Relaxed crystal structures

FeO(OH)·H2O (Cmc21), relaxed in r2SCAN+U+rVV10:
{"group": "Cmc2_1", "cell": {"a": 3.503, "b": 5.521, "c": 11.774}, "sites": [["Fe", "4a", 0, 0.3032, 0.25], ["O", "4a", 0, 0.6449, 0.2442], ["O", "4a", 0, 0.3225, 0.4184], ["O", "4a", 0, 0.2572, 0.0767], ["H", "4a", 0, 0.4967, 0.4277], ["H", "8b", 0.2212, 0.2272, 0.0251]]}

Fe(OH)3·H2O (R3), relaxed in r2SCAN+U+rVV10:
{"group": "R3", "cell": {"a": 7.575, "c": 15.064}, "sites": [["Fe", "9b", 0.503, 0.0039, 0.0035], ["O", "9b", 0.5493, 0.0785, 0.1324], ["O", "9b", 0.475, 0.9551, 0.8641], ["O", "9b", 0.3988, 0.1997, 0.9802], ["O", "9b", 0.2117, 0.7927, 0.016], ["H", "9b", 0.3415, 0.1711, 0.9204], ["H", "9b", 0.1382, 0.8662, 0.0188], ["H", "9b", 0.3874, 0.9984, 0.8355], ["H", "9b", 0.6057, 1.0244, 0.8316], ["H", "9b", 0.6867, 0.1958, 0.1373]]}

FeO(OH) (Cm), relaxed in r2SCAN+U+rVV10:
{"group": "Cm", "cell": {"a": 10.721, "b": 6.269, "c": 8.029, "beta": 116.58}, "sites": [["Fe", "2a", 0.5, 0, 0], ["Fe", "4b", 0.2489, 0.2434, -0.0006], ["Fe", "2a", 0.3034, 0, 0.3981], ["Fe", "4b", 0.0437, 0.2495, 0.3954], ["O", "2a", 0.7197, 0, 0.1505], ["O", "2a", 0.2327, 0, 0.1427], ["O", "4b", 0.9594, 0.2782, 0.1402], ["O", "2a", 0.2824, 0, 0.8465], ["O", "2a", 0.7849, 0, 0.8612], ["O", "4b", 0.0465, 0.2745, 0.8582], ["O", "2a", 0.1567, 0, 0.4756], ["O", "4b", 0.4137, 0.239, 0.482], ["O", "2a", 0.6611, 0, 0.493], ["H", "2a", 0.7661, 0, 0.2864], ["H", "2a", 0.235, 0, 0.7089], ["H", "4b", 0.9985, 0.2675, 0.721], ["H", "2a", 0.8847, 0, 0.8975], ["H", "2a", 0.7146, 0, 0.6328]]}

Fe7O7(OH)5 (Cm), relaxed in r2SCAN+U+rVV10:
{"group": "Cm", "cell": {"a": 11.033, "b": 6.224, "c": 7.975, "beta": 116.89}, "sites": [["Fe", "2a", 0, 0, 0], ["Fe", "2a", 0.5007, 0, 0.0036], ["Fe", "4b", 0.2489, 0.2483, -0.0022], ["Fe", "2a", 0.3008, 0, 0.4027], ["Fe", "4b", 0.0508, 0.2539, 0.4139], ["O", "2a", 0.7052, 0, 0.1427], ["O", "2a", 0.2071, 0, 0.1352], ["O", "4b", 0.9771, 0.2497, 0.1484], ["O", "2a", 0.2988, 0, 0.8601], ["O", "2a", 0.7952, 0, 0.8641], ["O", "4b", 0.0272, 0.2507, 0.8522], ["O", "2a", 0.1636, 0, 0.4872], ["O", "4b", 0.4122, 0.2376, 0.4798], ["O", "2a", 0.6572, 0, 0.5015], ["H", "2a", 0.7528, 0, 0.2795], ["H", "2a", 0.2514, 0, 0.722], ["H", "2a", 0.747, 0, 0.7218], ["H", "4b", 0.9791, 0.2479, 0.7119]]}

Fe2O2(OH) (P1), relaxed in r2SCAN+U+rVV10:
{"group": "P1", "cell": {"a": 3.123, "b": 5.538, "c": 7.583, "alpha": 105.32, "beta": 90.46, "gamma": 91.39}, "sites": [["Fe", "1a", 0, 0, 0], ["Fe", "1a", 0.0027, 0.7869, 0.3882], ["Fe", "1a", 0.4608, 0.5069, 0.9855], ["Fe", "1a", 0.4994, 0.2933, 0.3984], ["O", "1a", 0.0228, 0.0636, 0.2561], ["O", "1a", 0.4858, 0.5984, 0.2551], ["O", "1a", 0.503, 0.1336, 0.9216], ["O", "1a", 0.5153, 0.9969, 0.5395], ["O", "1a", 0.9843, 0.6537, 0.8935], ["O", "1a", 0.9934, 0.5246, 0.5314], ["H", "1a", 0.5106, 0.041, 0.6732], ["H", "1a", 0.9866, 0.5762, 0.6668]]}

FeO(OH) (R3m), relaxed in r2SCAN+U+rVV10:
{"group": "R3m", "cell": {"a": 3.048, "c": 13.81}, "sites": [["Fe", "3a", 0, 0, 0], ["O", "3a", 0, 0, 0.3984], ["O", "3a", 0, 0, 0.5856], ["H", "3a", 0, 0, 0.5126]]}

Fe3(OH)9·H2O (P21), relaxed in r2SCAN+U+rVV10:
{"group": "P2_1", "cell": {"a": 7.554, "b": 7.597, "c": 7.492, "beta": 119.75}, "sites": [["Fe", "2a", 0.0016, 0.0039, 0.501], ["Fe", "2a", 0.5105, 0, 0.0051], ["Fe", "2a", 0.5112, -0.0008, 0.506], ["O", "2a", 0.0989, 0.2564, 0.5578], ["O", "2a", 0.457, 0.25, 0.9016], ["O", "2a", 0.4426, 0.249, 0.5401], ["H", "2a", 0.21, 0.2532, 0.7025], ["H", "2a", 0.4949, 0.2503, 0.793], ["H", "2a", 0.2983, 0.2442, 0.5046], ["O", "2a", 0.2171, 0.9392, 0.4206], ["O", "2a", 0.2097, 0.9386, 0.7931], ["O", "2a", 0.5996, 0.9337, 0.8027], ["H", "2a", 0.1504, 0.9447, 0.2717], ["H", "2a", 0.1461, 0.9457, 0.8779], ["H", "2a", 0.7452, 0.9091, 0.8753], ["O", "2a", 0.8081, 0.0756, 0.2071], ["O", "2a", 0.426, 0.0573, 0.2111], ["O", "2a", 0.8011, 0.074, 0.5972], ["H", "2a", 0.7892, 0.2033, 0.2153], ["H", "2a", 0.4076, 0.1851, 0.2043], ["H", "2a", 0.7866, 0.2017, 0.5699], ["O", "2a", 0.0099, 0.7497, 0.0061], ["H", "2a", 0.0599, 0.6815, 0.1327], ["H", "2a", 0.0579, 0.6818, 0.9275]]}

Fe9(OH)27·5H2O (P1), relaxed in r2SCAN+U+rVV10:
{"group": "P1", "cell": {"a": 7.513, "b": 7.563, "c": 13.379, "alpha": 89.89, "beta": 73.66, "gamma": 119.89}, "sites": [["Fe", "1a", 0.7011, 0.1005, -0.3016], ["Fe", "1a", 0.1952, 0.5907, -0.3012], ["Fe", "1a", 0.6985, 0.5915, -0.3007], ["Fe", "1a", 0.5014, -0.0001, -0.0015], ["Fe", "1a", 0.0048, 0.5077, -0.0004], ["Fe", "1a", 0.5038, 0.5076, 0.0001], ["Fe", "1a", 0.3003, -0.1059, 0.3015], ["Fe", "1a", -0.2084, 0.3938, 0.3026], ["Fe", "1a", 0.2913, 0.3851, 0.3028], ["O", "1a", 0.7773, 0.0954, -0.4639], ["O", "1a", 0.3647, 0.6744, -0.4641], ["O", "1a", -0.2213, -0.323, -0.4639], ["O", "1a", 0.6139, 0.3033, -0.3308], ["O", "1a", 0.018, 0.3043, -0.3316], ["O", "1a", 0.0182, -0.2992, -0.3325], ["O", "1a", 0.391, -0.1233, -0.2731], ["O", "1a", 0.3848, 0.4995, -0.2725], ["O", "1a", -0.2366, -0.1248, -0.2726], ["O", "1a", 0.6584, 0.1468, -0.1531], ["O", "1a", 0.0043, 0.5085, -0.1515], ["O", "1a", -0.36, -0.5075, -0.151], ["O", "1a", 0.0944, 0.0379, -0.1466], ["O", "1a", -0.3706, -0.1854, -0.0462], ["O", "1a", 0.2401, -0.1824, -0.0461], ["O", "1a", 0.231, 0.4305, -0.0346], ["O", "1a", -0.2324, 0.1973, 0.0352], ["O", "1a", -0.2242, -0.4169, 0.0382], ["O", "1a", 0.3919, 0.2001, 0.0362], ["O", "1a", -0.6516, -0.1471, 0.1461], ["O", "1a", -0.0038, -0.5066, 0.1486], ["O", "1a", 0.3604, 0.5034, 0.1491], ["O", "1a", -0.1038, -0.0439, 0.1588], ["O", "1a", 0.2277, 0.109, 0.2571], ["O", "1a", -0.3802, 0.1109, 0.2571], ["O", "1a", -0.3906, -0.5143, 0.2667], ["O", "1a", -0.0122, -0.3185, 0.3285], ["O", "1a", -0.0221, 0.2956, 0.3294], ["O", "1a", -0.6312, -0.3263, 0.329], ["O", "1a", 0.2475, -0.0766, 0.4543], ["O", "1a", -0.3901, 0.31, 0.4565], ["O", "1a", -0.7839, -0.7184, 0.4565], ["H", "1a", 0.7185, 0.1584, -0.498], ["H", "1a", 0.3485, 0.5591, -0.501], ["H", "1a", -0.0677, -0.2248, -0.5007], ["H", "1a", 0.9363, 0.1754, -0.5016], ["H", "1a", 0.3242, 0.7498, -0.5046], ["H", "1a", -0.2569, -0.4397, -0.5034], ["H", "1a", 0.598, 0.2973, -0.4009], ["H", "1a", 0.0965, 0.2965, -0.4018], ["H", "1a", 0.0953, -0.2173, -0.4036], ["H", "1a", 0.3105, -0.0542, -0.2704], ["H", "1a", 0.3062, 0.3493, -0.2628], ["H", "1a", -0.0893, -0.0539, -0.2705], ["H", "1a", 0.8027, 0.2554, -0.1518], ["H", "1a", -0.1043, 0.546, -0.1509], ["H", "1a", -0.3992, -0.653, -0.1486], ["H", "1a", -0.061, -0.0317, -0.1077], ["H", "1a", 0.145, -0.028, -0.1083], ["H", "1a", -0.3496, -0.1747, -0.1222], ["H", "1a", 0.3003, -0.1773, -0.1221], ["H", "1a", 0.2663, 0.421, -0.1094], ["H", "1a", -0.1463, 0.1338, 0.0306], ["H", "1a", -0.1618, -0.276, 0.052], ["H", "1a", 0.2471, 0.1356, 0.031], ["H", "1a", -0.7982, -0.2585, 0.149], ["H", "1a", 0.1013, -0.5467, 0.1509], ["H", "1a", 0.3924, 0.6456, 0.1535], ["H", "1a", 0.009, 0.0108, 0.1924], ["H", "1a", -0.1967, 0.0097, 0.192], ["H", "1a", 0.3081, 0.1485, 0.1807], ["H", "1a", -0.3394, 0.1554, 0.1808], ["H", "1a", -0.3342, -0.4728, 0.1898], ["H", "1a", -0.0751, -0.2441, 0.3097], ["H", "1a", -0.1001, 0.1473, 0.3342], ["H", "1a", -0.475, -0.2573, 0.309], ["H", "1a", 0.3808, 0.0402, 0.4606], ["H", "1a", -0.5148, 0.3242, 0.4623], ["H", "1a", -0.8014, -0.8557, 0.4614]]}

Fe3(OH)9·H2O (R3), relaxed in r2SCAN+U+rVV10:
{"group": "R3", "cell": {"a": 7.542, "c": 37.888}, "sites": [["Fe", "9b", 0.5021, 0.005, -0.1005], ["Fe", "9b", 0.4976, -0.0048, 0.0001], ["Fe", "9b", 0.5066, 0.0045, 0.101], ["O", "9b", 0.4714, -0.0553, -0.1546], ["O", "9b", 0.3955, 0.1986, -0.1108], ["O", "9b", 0.2105, -0.2069, -0.091], ["O", "9b", 0.5556, 0.096, -0.0508], ["O", "9b", 0.2048, -0.2003, -0.0134], ["O", "9b", 0.4116, 0.2083, 0.0118], ["O", "9b", -0.5531, -0.0953, 0.0495], ["O", "9b", 0.4065, 0.2032, 0.088], ["O", "9b", 0.2113, -0.2013, 0.11], ["O", "9b", 0.5553, 0.0827, 0.1526], ["H", "9b", 0.3847, -0.0148, -0.1672], ["H", "9b", 0.6015, 0.0105, -0.168], ["H", "9b", 0.3425, 0.1726, -0.135], ["H", "9b", 0.1362, -0.1343, -0.0938], ["H", "9b", 0.7003, 0.2051, -0.05], ["H", "9b", 0.202, -0.2026, -0.0392], ["H", "9b", 0.2674, 0.1353, 0.006], ["H", "9b", -0.6977, -0.2041, 0.0509], ["H", "9b", 0.4025, 0.1987, 0.0622], ["H", "9b", 0.1418, -0.1265, 0.1044], ["H", "9b", 0.6921, 0.2033, 0.1543]]}

Fe9(OH)27·5H2O (P1), relaxed in r2SCAN+U:
{"group": "P1", "cell": {"a": 7.551, "b": 7.601, "c": 13.465, "alpha": 89.89, "beta": 73.68, "gamma": 119.9}, "sites": [["Fe", "1a", 0.701, 0.1, -0.302], ["Fe", "1a", 0.1954, 0.5908, -0.3018], ["Fe", "1a", 0.6987, 0.5915, -0.3012], ["Fe", "1a", 0.5013, -0.0007, -0.0024], ["Fe", "1a", 0.0045, 0.5061, -0.0013], ["Fe", "1a", 0.5034, 0.5063, -0.0008], ["Fe", "1a", 0.3011, -0.1063, 0.2999], ["Fe", "1a", -0.2075, 0.3944, 0.3012], ["Fe", "1a", 0.2918, 0.3852, 0.3012], ["O", "1a", 0.7797, 0.0996, -0.4643], ["O", "1a", 0.3598, 0.6726, -0.4647], ["O", "1a", -0.218, -0.325, -0.4645], ["O", "1a", 0.6146, 0.3033, -0.3306], ["O", "1a", 0.017, 0.3043, -0.3314], ["O", "1a", 0.0175, -0.3002, -0.332], ["O", "1a", 0.3924, -0.1234, -0.2749], ["O", "1a", 0.3875, 0.5013, -0.2762], ["O", "1a", -0.2367, -0.1252, -0.2744], ["O", "1a", 0.6578, 0.1448, -0.154], ["O", "1a", 0.006, 0.5083, -0.1526], ["O", "1a", -0.3613, -0.5079, -0.152], ["O", "1a", 0.0927, 0.0363, -0.145], ["O", "1a", -0.3726, -0.1875, -0.0465], ["O", "1a", 0.2402, -0.1845, -0.0463], ["O", "1a", 0.2298, 0.4287, -0.0342], ["O", "1a", -0.2324, 0.1969, 0.0333], ["O", "1a", -0.2239, -0.4189, 0.0355], ["O", "1a", 0.3934, 0.2, 0.0342], ["O", "1a", -0.6506, -0.1463, 0.1447], ["O", "1a", -0.0046, -0.5072, 0.1471], ["O", "1a", 0.3621, 0.5029, 0.1475], ["O", "1a", -0.1049, -0.0437, 0.1605], ["O", "1a", 0.2293, 0.1096, 0.2562], ["O", "1a", -0.3807, 0.1113, 0.2563], ["O", "1a", -0.3909, -0.5153, 0.266], ["O", "1a", -0.0103, -0.3183, 0.3261], ["O", "1a", -0.0204, 0.2974, 0.3271], ["O", "1a", -0.6309, -0.3266, 0.3266], ["O", "1a", 0.2486, -0.0775, 0.4518], ["O", "1a", -0.3871, 0.3113, 0.4541], ["O", "1a", -0.7842, -0.7178, 0.454], ["H", "1a", 0.7219, 0.1627, -0.4984], ["H", "1a", 0.3435, 0.5585, -0.5017], ["H", "1a", -0.0652, -0.2282, -0.5013], ["H", "1a", 0.9378, 0.1774, -0.5019], ["H", "1a", 0.3213, 0.7496, -0.5049], ["H", "1a", -0.2555, -0.441, -0.5038], ["H", "1a", 0.599, 0.2974, -0.4001], ["H", "1a", 0.0948, 0.2968, -0.401], ["H", "1a", 0.0938, -0.2189, -0.4024], ["H", "1a", 0.3122, -0.0549, -0.2713], ["H", "1a", 0.3092, 0.3522, -0.2662], ["H", "1a", -0.0909, -0.0548, -0.2714], ["H", "1a", 0.801, 0.2526, -0.1526], ["H", "1a", -0.1019, 0.5454, -0.1518], ["H", "1a", -0.3996, -0.6521, -0.1496], ["H", "1a", -0.062, -0.0343, -0.1072], ["H", "1a", 0.1426, -0.0308, -0.1078], ["H", "1a", -0.3517, -0.1766, -0.1218], ["H", "1a", 0.2999, -0.1793, -0.1216], ["H", "1a", 0.2596, 0.4101, -0.107], ["H", "1a", -0.1482, 0.1328, 0.0301], ["H", "1a", -0.162, -0.2791, 0.0496], ["H", "1a", 0.2485, 0.1349, 0.0303], ["H", "1a", -0.796, -0.2571, 0.1477], ["H", "1a", 0.0995, -0.5473, 0.1496], ["H", "1a", 0.3933, 0.6439, 0.152], ["H", "1a", 0.0086, 0.0123, 0.193], ["H", "1a", -0.1959, 0.0111, 0.1928], ["H", "1a", 0.3089, 0.1484, 0.1805], ["H", "1a", -0.3404, 0.1555, 0.1807], ["H", "1a", -0.3346, -0.4729, 0.1899], ["H", "1a", -0.0729, -0.2439, 0.3079], ["H", "1a", -0.0994, 0.1496, 0.334], ["H", "1a", -0.4757, -0.2579, 0.3072], ["H", "1a", 0.3807, 0.0391, 0.4579], ["H", "1a", -0.5113, 0.3251, 0.4601], ["H", "1a", -0.8004, -0.8536, 0.4589]]}

Fe9(OH)27·5H2O (P1), relaxed in r2SCAN+U+rVV10:
{"group": "P1", "cell": {"a": 5.402, "b": 5.402, "c": 26.607, "alpha": 91.06, "beta": 89.82, "gamma": 123.12}, "sites": [["Fe", "1a", 0.333, 0.667, 0], ["Fe", "1a", 0.659, 0.3434, -0.0013], ["Fe", "1a", 0.3047, 0.6587, 0.1812], ["Fe", "1a", 0.6303, 0.3339, 0.1832], ["Fe", "1a", -0.0103, 0.0316, 0.3569], ["Fe", "1a", 0.3089, 0.706, 0.543], ["Fe", "1a", 0.6314, 0.3821, 0.5441], ["Fe", "1a", 0.3567, 0.766, 0.7256], ["Fe", "1a", 0.6747, 0.442, 0.7268], ["O", "1a", 0.3559, 0.0037, 0.0372], ["O", "1a", -0.0104, 0.3699, 0.0377], ["O", "1a", 0.6538, 0.6637, 0.038], ["O", "1a", 0.6362, 0.0115, 0.9559], ["O", "1a", 0.0098, 0.6328, 0.9536], ["O", "1a", 0.33, 0.3347, 0.9593], ["O", "1a", 0.6103, 0.0043, 0.2194], ["O", "1a", -0.0231, 0.6415, 0.2198], ["O", "1a", 0.3007, 0.3331, 0.2204], ["O", "1a", 0.3231, -0.0218, 0.1377], ["O", "1a", -0.051, 0.3479, 0.1378], ["O", "1a", 0.6247, 0.6491, 0.1423], ["O", "1a", 0.3685, 0.1967, 0.4025], ["O", "1a", 0.9285, 0.3249, 0.4022], ["O", "1a", 0.7748, 0.7371, 0.4091], ["O", "1a", 0.6696, 0.9752, 0.3166], ["O", "1a", 0.1036, 0.8176, 0.3143], ["O", "1a", 0.2395, 0.4147, 0.3159], ["O", "1a", 0.6085, 0.0552, 0.5821], ["O", "1a", -0.0188, 0.6866, 0.582], ["O", "1a", 0.3192, 0.3957, 0.5832], ["O", "1a", 0.3173, 0.0232, 0.4991], ["O", "1a", -0.0484, 0.3789, 0.5008], ["O", "1a", 0.6351, 0.7051, 0.5056], ["O", "1a", 0.3725, 0.0977, 0.7653], ["O", "1a", 0.0094, 0.4643, 0.7642], ["O", "1a", 0.6672, 0.7582, 0.7645], ["O", "1a", 0.6571, 0.1137, 0.6821], ["O", "1a", 0.0275, 0.7409, 0.6825], ["O", "1a", 0.3461, 0.4298, 0.6867], ["O", "1a", 0.5848, 1.0608, 0.8577], ["O", "1a", 1.183, 0.4804, 0.8658], ["H", "1a", 0.365, 0.0029, 0.0743], ["H", "1a", -0.019, 0.383, 0.0748], ["H", "1a", 0.8432, 0.8523, 0.0394], ["H", "1a", 0.8377, 0.0598, 0.9567], ["H", "1a", 1.0567, 0.833, 0.9516], ["H", "1a", 0.3527, 0.3769, 0.9236], ["H", "1a", 0.6439, 0.0093, 0.2565], ["H", "1a", 0.0071, 0.7039, 0.2562], ["H", "1a", 0.1146, 0.1416, 0.2177], ["H", "1a", 0.1201, 0.9252, 0.1392], ["H", "1a", -0.1034, 0.1453, 0.1395], ["H", "1a", 0.5964, 0.6138, 0.1059], ["H", "1a", 0.5027, 0.4223, 0.4036], ["H", "1a", 0.7163, 0.2345, 0.3961], ["H", "1a", 0.8992, 0.6591, 0.4119], ["H", "1a", 0.5386, 0.76, 0.3179], ["H", "1a", 0.3207, 0.9315, 0.3156], ["H", "1a", 0.134, 0.52, 0.3168], ["H", "1a", 0.3395, 0.1284, 0.4377], ["H", "1a", 0.951, 0.3359, 0.4395], ["H", "1a", 0.2601, 0.3753, 0.2797], ["H", "1a", 0.6048, 0.0681, 0.6192], ["H", "1a", -0.0076, 0.6858, 0.6191], ["H", "1a", 0.1312, 0.2069, 0.5853], ["H", "1a", 0.1156, 0.9701, 0.5039], ["H", "1a", -0.1016, 0.1801, 0.5084], ["H", "1a", 0.6593, 0.7143, 0.4685], ["H", "1a", 0.4216, 1.102, 0.8007], ["H", "1a", 1.0345, 0.4865, 0.8005], ["H", "1a", 0.8576, 0.9416, 0.7697], ["H", "1a", 0.8596, 0.1655, 0.6845], ["H", "1a", 1.0767, 0.9428, 0.6845], ["H", "1a", 0.374, 0.4531, 0.6503], ["H", "1a", 0.5865, 1.0573, 0.8948], ["H", "1a", 0.7932, 0.163, 0.8497], ["H", "1a", 1.107, 0.5424, 0.8937], ["H", "1a", 0.3597, 0.6673, 0.8552]]}

Fe9(OH)27·5H2O (P1), relaxed in r2SCAN+U+rVV10:
{"group": "P1", "cell": {"a": 7.527, "b": 7.647, "c": 13.41, "alpha": 89.76, "beta": 73.53, "gamma": 120.42}, "sites": [["Fe", "1a", 0.701, 0.1, -0.302], ["Fe", "1a", 0.1956, 0.5888, -0.3025], ["Fe", "1a", 0.7004, 0.5906, -0.3012], ["Fe", "1a", 0.496, -0.0051, -0.0005], ["Fe", "1a", 0.0019, 0.4978, -0.0011], ["Fe", "1a", 0.4958, 0.4982, -0.0003], ["Fe", "1a", 0.3021, -0.1093, 0.3019], ["Fe", "1a", -0.212, 0.3944, 0.3019], ["Fe", "1a", 0.2922, 0.3928, 0.3018], ["O", "1a", 0.7776, 0.1002, -0.4651], ["O", "1a", 0.3675, 0.6778, -0.4659], ["O", "1a", -0.2134, -0.3259, -0.4647], ["O", "1a", 0.6128, 0.3014, -0.3298], ["O", "1a", 0.0194, 0.3045, -0.3332], ["O", "1a", 0.0204, -0.2991, -0.3317], ["O", "1a", 0.3912, -0.1263, -0.274], ["O", "1a", 0.3861, 0.4992, -0.2743], ["O", "1a", -0.2371, -0.1262, -0.2751], ["O", "1a", 0.6553, 0.1409, -0.1534], ["O", "1a", 0.0031, 0.5026, -0.1531], ["O", "1a", -0.3617, -0.5117, -0.152], ["O", "1a", 0.0848, 0.0277, -0.1368], ["O", "1a", -0.3756, -0.193, -0.0462], ["O", "1a", 0.2364, -0.1906, -0.0471], ["O", "1a", 0.2282, 0.4238, -0.038], ["O", "1a", -0.2319, 0.1883, 0.0324], ["O", "1a", -0.2295, -0.43, 0.0344], ["O", "1a", 0.3807, 0.1907, 0.0342], ["O", "1a", -0.6549, -0.1479, 0.1463], ["O", "1a", -0.0065, -0.5093, 0.1458], ["O", "1a", 0.3591, 0.5026, 0.1466], ["O", "1a", -0.2073, -0.1101, 0.3505], ["O", "1a", 0.2162, 0.1051, 0.2666], ["O", "1a", -0.3889, 0.1154, 0.2622], ["O", "1a", -0.3914, -0.5146, 0.2627], ["O", "1a", -0.008, -0.3279, 0.3281], ["O", "1a", -0.0198, 0.3075, 0.3271], ["O", "1a", -0.6246, -0.3224, 0.3267], ["O", "1a", 0.2466, -0.0817, 0.4566], ["O", "1a", -0.3941, 0.315, 0.4583], ["O", "1a", -0.7888, -0.7173, 0.4568], ["H", "1a", 0.7207, 0.1635, -0.4998], ["H", "1a", 0.3448, 0.5642, -0.504], ["H", "1a", -0.0551, -0.2381, -0.4995], ["H", "1a", 0.9389, 0.1814, -0.5029], ["H", "1a", 0.3282, 0.7576, -0.5041], ["H", "1a", -0.259, -0.4461, -0.5018], ["H", "1a", 0.5963, 0.2956, -0.3996], ["H", "1a", 0.0978, 0.2976, -0.4037], ["H", "1a", 0.1006, -0.2139, -0.4023], ["H", "1a", 0.3103, -0.0594, -0.2722], ["H", "1a", 0.3082, 0.3505, -0.2681], ["H", "1a", -0.0897, -0.0533, -0.2726], ["H", "1a", 0.7996, 0.2511, -0.1522], ["H", "1a", -0.106, 0.5387, -0.1516], ["H", "1a", -0.4025, -0.6562, -0.1498], ["H", "1a", -0.0745, -0.0529, -0.1045], ["H", "1a", 0.1336, -0.05, -0.1067], ["H", "1a", -0.3567, -0.1809, -0.1217], ["H", "1a", 0.2999, -0.1826, -0.123], ["H", "1a", 0.2679, 0.4214, -0.1135], ["H", "1a", -0.1395, 0.1321, 0.0137], ["H", "1a", -0.1547, -0.2838, 0.0348], ["H", "1a", 0.2512, 0.1319, 0.0138], ["H", "1a", -0.8031, -0.26, 0.1512], ["H", "1a", 0.0979, -0.5473, 0.1507], ["H", "1a", 0.3932, 0.6441, 0.1506], ["H", "1a", -0.2462, -0.1241, 0.4268], ["H", "1a", -0.0432, -0.0248, 0.3191], ["H", "1a", 0.2609, 0.1241, 0.1894], ["H", "1a", -0.327, 0.1402, 0.1853], ["H", "1a", -0.3403, -0.4875, 0.1855], ["H", "1a", -0.0959, -0.2671, 0.3307], ["H", "1a", -0.1067, 0.1607, 0.3257], ["H", "1a", -0.4696, -0.2467, 0.3188], ["H", "1a", 0.3771, 0.0418, 0.4613], ["H", "1a", -0.5198, 0.3265, 0.4638], ["H", "1a", -0.805, -0.8523, 0.4606]]}

Fe(OH)3·H2O (R3), relaxed in r2SCAN+U+rVV10:
{"group": "R3", "cell": {"a": 7.57, "c": 14.325}, "sites": [["Fe", "9b", 0.5077, 0.015, 0], ["O", "9b", 0.5474, 0.0938, 0.1292], ["O", "9b", 0.456, 0.9071, 0.8553], ["O", "9b", 0.4047, 0.2034, 0.9635], ["O", "9b", 0.2089, 0.7958, 0.0186], ["H", "9b", 0.3531, 0.1768, 0.8978], ["H", "9b", 0.1391, 0.8637, -0.0057], ["H", "9b", 0.4999, 0.9968, 0.7993], ["H", "9b", 0.3092, 0.8129, 0.8486], ["H", "9b", 0.6912, 0.2005, 0.1355]]}

Fe9(OH)27·5H2O (P1), relaxed in r2SCAN+U+rVV10:
{"group": "P1", "cell": {"a": 7.519, "b": 7.576, "c": 13.098, "alpha": 90.1, "beta": 106.69, "gamma": 119.76}, "sites": [["Fe", "1a", 0, 0, 0], ["Fe", "1a", 0.0014, 0.4843, -0.0003], ["Fe", "1a", 0.0739, 0.278, 0.382], ["Fe", "1a", 0.2995, 0.3999, 0.6924], ["Fe", "1a", 0.487, 0.4798, 0.9998], ["Fe", "1a", 0.5917, 0.7912, 0.3843], ["Fe", "1a", 0.5862, 0.2743, 0.3821], ["Fe", "1a", 0.7934, 0.8902, 0.6942], ["Fe", "1a", 0.7965, 0.3999, 0.6928], ["O", "1a", 0.059, 0.7737, 0.9687], ["O", "1a", 0.0586, 0.5916, 0.1619], ["O", "1a", 0.0625, 0.4737, 0.6536], ["O", "1a", 0.0658, 0.094, 0.6573], ["O", "1a", 0.054, 0.9465, 0.1612], ["O", "1a", 0.1856, 0.8409, 0.5329], ["O", "1a", 0.2663, 0.5675, 0.3536], ["O", "1a", 0.268, 0.1784, 0.3517], ["O", "1a", 0.2875, 0.3957, 0.5394], ["O", "1a", 0.2985, 0.3841, 0.8464], ["O", "1a", 0.3167, 0.5909, 0.0379], ["O", "1a", 0.3172, 0.2047, 0.0369], ["O", "1a", 0.3865, 0.9276, 0.8398], ["O", "1a", 0.5284, 0.7033, 0.7394], ["O", "1a", 0.5301, 0.3231, 0.7291], ["O", "1a", 0.5177, -0.0044, 0.434], ["O", "1a", 0.5272, 0.1814, 0.2323], ["O", "1a", 0.5337, 0.8257, 0.2352], ["O", "1a", 0.6379, 0.3827, 0.5396], ["O", "1a", 0.6525, 0.7424, 0.5425], ["O", "1a", 0.663, 0.5721, 0.3529], ["O", "1a", 0.6998, 0.5877, 0.1622], ["O", "1a", 0.682, 0.7643, 0.9694], ["O", "1a", 0.6868, 0.3935, 0.9688], ["O", "1a", 0.6839, 0.0862, 0.6566], ["O", "1a", 0.89, 0.1843, 0.2324], ["O", "1a", 0.9002, 0.3774, 0.4252], ["O", "1a", 0.9247, 0.2031, 0.0369], ["O", "1a", 0.9219, 0.7113, 0.7402], ["O", "1a", 0.9199, 0.0051, 0.4337], ["O", "1a", 0.9365, 0.0411, 0.8483], ["O", "1a", 0.9545, 0.4022, 0.8466], ["H", "1a", 0.1478, 0.57, 0.2284], ["H", "1a", 0.9155, 0.5418, 0.1692], ["H", "1a", 0.143, 0.059, 0.2264], ["H", "1a", 0.1148, 0.857, 0.1683], ["H", "1a", 0.6584, 0.5668, 0.2299], ["H", "1a", 0.7962, 0.7368, 0.1683], ["H", "1a", 0.099, 0.4379, 0.8451], ["H", "1a", 0.097, 0.9002, 0.5009], ["H", "1a", 0.1268, 0.6148, 0.6404], ["H", "1a", 0.1519, 0.0297, 0.6659], ["H", "1a", 0.1891, 0.2389, 0.8431], ["H", "1a", 0.2091, 0.8456, 0.9711], ["H", "1a", 0.2186, 0.6415, 0.3881], ["H", "1a", 0.2179, 0.0528, 0.3817], ["H", "1a", 0.2304, 0.8584, 0.8016], ["H", "1a", 0.3021, 0.8964, 0.5014], ["H", "1a", 0.3969, 0.6736, 0.1125], ["H", "1a", 0.3953, 0.1979, 0.1115], ["H", "1a", 0.3957, 0.5373, 0.536], ["H", "1a", 0.4328, 0.8553, 0.802], ["H", "1a", 0.4909, 0.9295, 0.2267], ["H", "1a", 0.4921, 0.3476, 0.5382], ["H", "1a", 0.5443, 0.0264, 0.6673], ["H", "1a", 0.5652, 0.3205, 0.8067], ["H", "1a", 0.5944, 0.7157, 0.8177], ["H", "1a", 0.605, 0.8352, 0.9713], ["H", "1a", 0.6125, 0.2449, 0.9655], ["H", "1a", 0.5989, 0.0405, 0.5123], ["H", "1a", 0.6666, 0.2153, 0.2247], ["H", "1a", 0.6832, 0.6301, 0.5404], ["H", "1a", 0.7784, 0.0387, 0.2252], ["H", "1a", 0.8182, 0.638, 0.3892], ["H", "1a", 0.8999, 0.1497, 0.846], ["H", "1a", 0.9152, 0.2001, 0.1116], ["H", "1a", 0.9473, 0.7191, 0.8185], ["H", "1a", 0.9571, 0.0459, 0.512], ["H", "1a", 0.9599, 0.4137, 0.5044]]}
